Relaxed structures: Fd-3m Bi2Ir2O7(100) on P4/nmm SnO(001)

1 cell of Bi2Ir2O7(100) on 4 of SnO(001), with [01-1] along [100]; the film is strained by +4.2% and +4.2% in the plane and −3.8% along its normal. The learned potential PET-MAD placed the film on the substrate, for up to three pairs of terminations. DFT then relaxed up to 6 Å on each side of the interface, with the rest of the substrate held and the rest of the film rigid, and the same atoms of each slab alone.

The interface (10 Bi, 10 Ir, 75 O and 40 Sn atoms), relaxed in r2SCAN+rVV10:
135
Lattice="7.5945 0 0 0 7.5945 0 0 0 50.4" pbc="T T F"
Sn 3.792 1.901 7.269
Sn 7.59 1.901 7.269
Sn 3.792 5.698 7.269
Sn 7.59 5.698 7.269
O 3.792 0.004 8.431
O 7.589 0.004 8.431
O 1.893 1.902 8.431
O 5.69 1.902 8.431
O 3.792 3.801 8.431
O 7.589 3.801 8.431
O 1.893 5.699 8.431
O 5.69 5.699 8.431
Sn 1.894 0.003 9.583
Sn 5.692 0.003 9.583
Sn 1.894 3.801 9.583
Sn 5.692 3.801 9.583
Sn 0 1.899 12.174
Sn 3.797 1.899 12.174
Sn 0 5.696 12.174
Sn 3.797 5.696 12.174
O 0 0 13.326
O 3.797 0 13.326
O 1.899 1.899 13.326
O 5.696 1.899 13.326
O 0 3.797 13.326
O 3.797 3.797 13.326
O 1.899 5.696 13.326
O 5.696 5.696 13.326
Sn 1.899 0 14.478
Sn 5.696 0 14.478
Sn 1.899 3.797 14.478
Sn 5.696 3.797 14.478
Sn 0 1.899 16.945
Sn 3.797 1.899 16.945
Sn 0 5.696 16.945
Sn 3.797 5.696 16.945
O 0 0 18.097
O 3.797 0 18.097
O 1.899 1.899 18.097
O 5.696 1.899 18.097
O 0 3.797 18.097
O 3.797 3.797 18.097
O 1.899 5.696 18.097
O 5.696 5.696 18.097
Sn 1.899 0 19.248
Sn 5.696 0 19.248
Sn 1.899 3.797 19.248
Sn 5.696 3.797 19.248
Sn 0 1.899 21.716
Sn 3.797 1.899 21.716
Sn 0 5.696 21.716
Sn 3.797 5.696 21.716
O 0 0 22.867
O 3.797 0 22.867
O 1.899 1.899 22.867
O 5.696 1.899 22.867
O 0 3.797 22.867
O 3.797 3.797 22.867
O 1.899 5.696 22.867
O 5.696 5.696 22.867
Sn 1.899 0 24.019
Sn 5.696 0 24.019
Sn 1.899 3.797 24.019
Sn 5.696 3.797 24.019
Sn 3.785 5.698 26.546
Sn 3.804 1.983 26.589
Sn 7.589 1.909 26.724
Sn 7.554 5.765 26.715
O 3.785 0.022 27.504
O 0.146 3.844 27.592
O 5.661 1.816 27.699
O 1.922 5.811 27.723
O 1.944 1.859 27.872
O 3.736 3.865 27.85
O 5.637 5.766 27.889
O 0.001 0.002 28.171
Sn 2.07 0.001 28.89
Sn 5.528 0.093 28.875
Sn 1.844 3.895 28.916
Sn 5.374 4.088 29.22
O 4.282 5.24 30.728
Ir 3.83 7.212 30.927
Bi 0.035 2.3 31.089
O 7.477 4.326 31.819
O 2.033 2.339 32.005
O 5.516 2.382 32.003
O 2.353 6.914 32.18
O 5.326 7.049 32.151
O 7.587 0.874 32.703
Bi 5.484 4.59 32.706
Ir 1.901 0.86 33.345
Bi 1.626 4.715 33.311
Ir 5.691 0.907 33.389
O 3.785 0.896 34.092
O 3.663 4.643 34.385
O 1.534 2.407 34.55
O 6.039 2.372 34.607
O 1.536 6.881 34.561
O 5.998 6.974 34.622
O 0.051 4.673 34.984
Bi 3.9 6.552 35.708
Bi 3.718 2.834 35.757
Ir 7.588 2.768 35.776
Ir 7.589 6.576 35.784
O 0.003 0.871 36.544
O 3.813 0.867 37.003
O 1.541 3.126 36.992
O 6.025 3.113 37.001
O 1.517 6.243 37.025
O 6.014 6.21 36.994
O 3.783 4.666 37.459
Bi 5.81 0.931 38.188
Ir 1.903 4.674 38.243
Ir 5.72 4.662 38.231
Bi 1.931 0.788 38.347
O 0.001 4.709 39.036
O 2.348 3.104 39.414
O 2.345 6.259 39.431
O 5.401 3.09 39.454
O 5.424 6.217 39.489
O 7.527 0.837 39.605
O 3.791 0.866 39.957
Ir 3.855 2.785 40.668
Ir 3.872 6.546 40.698
Bi 7.353 6.449 40.871
Bi 7.41 2.781 40.957
O 3.949 4.657 41.343
O 5.397 2.629 41.989
O 5.419 6.656 42.01
O 2.535 2.54 42.058
O 2.636 6.821 42.14
O 7.242 4.631 42.285
O 0.299 0.974 42.412
Ir 2.104 0.875 42.713
Bi 5.279 4.636 43.02

The strained slab of Fd-3m Bi2Ir2O7(100) alone (10 Bi, 10 Ir and 35 O atoms), relaxed in r2SCAN+rVV10:
55
Lattice="7.5945 0 0 0 7.5945 0 0 0 25.6" pbc="T T F"
Bi 7.561 2.423 6.783
O 3.643 4.927 7.342
Ir 3.751 6.764 7.264
O 7.563 4.37 7.574
O 2.109 7.331 7.713
O 5.378 7.327 7.721
O 1.972 2.552 7.821
O 5.562 2.56 7.821
O 7.547 1.058 8.453
Bi 1.833 4.493 8.876
Bi 5.745 4.467 8.95
Ir 1.812 1.03 9.146
Ir 5.69 1.04 9.144
O 3.752 0.998 9.879
O 3.764 4.623 10.238
O 6.005 2.56 10.345
O 1.524 2.555 10.355
O 1.544 7.103 10.399
O 5.956 7.108 10.404
O 7.535 4.752 10.766
Bi 3.786 6.723 11.411
Ir 7.558 2.879 11.586
Ir 7.551 6.655 11.575
Bi 3.675 2.95 11.651
O 7.567 0.931 12.341
O 3.783 0.926 12.801
O 1.511 3.186 12.789
O 5.994 3.172 12.799
O 1.486 6.303 12.823
O 5.983 6.27 12.791
O 3.752 4.726 13.257
Bi 5.779 0.991 13.986
Ir 1.873 4.734 14.041
Ir 5.689 4.722 14.028
Bi 1.9 0.848 14.145
O 7.565 4.769 14.833
O 2.317 3.164 15.211
O 2.314 6.319 15.228
O 5.371 3.15 15.251
O 5.394 6.277 15.286
O 7.496 0.897 15.402
O 3.76 0.926 15.754
Ir 3.824 2.845 16.465
Ir 3.841 6.606 16.495
Bi 7.323 6.509 16.669
Bi 7.379 2.841 16.754
O 3.918 4.717 17.14
O 5.366 2.689 17.786
O 5.388 6.716 17.808
O 2.504 2.6 17.855
O 2.606 6.881 17.938
O 7.211 4.691 18.082
O 0.269 1.035 18.21
Ir 2.074 0.935 18.511
Bi 5.248 4.696 18.818
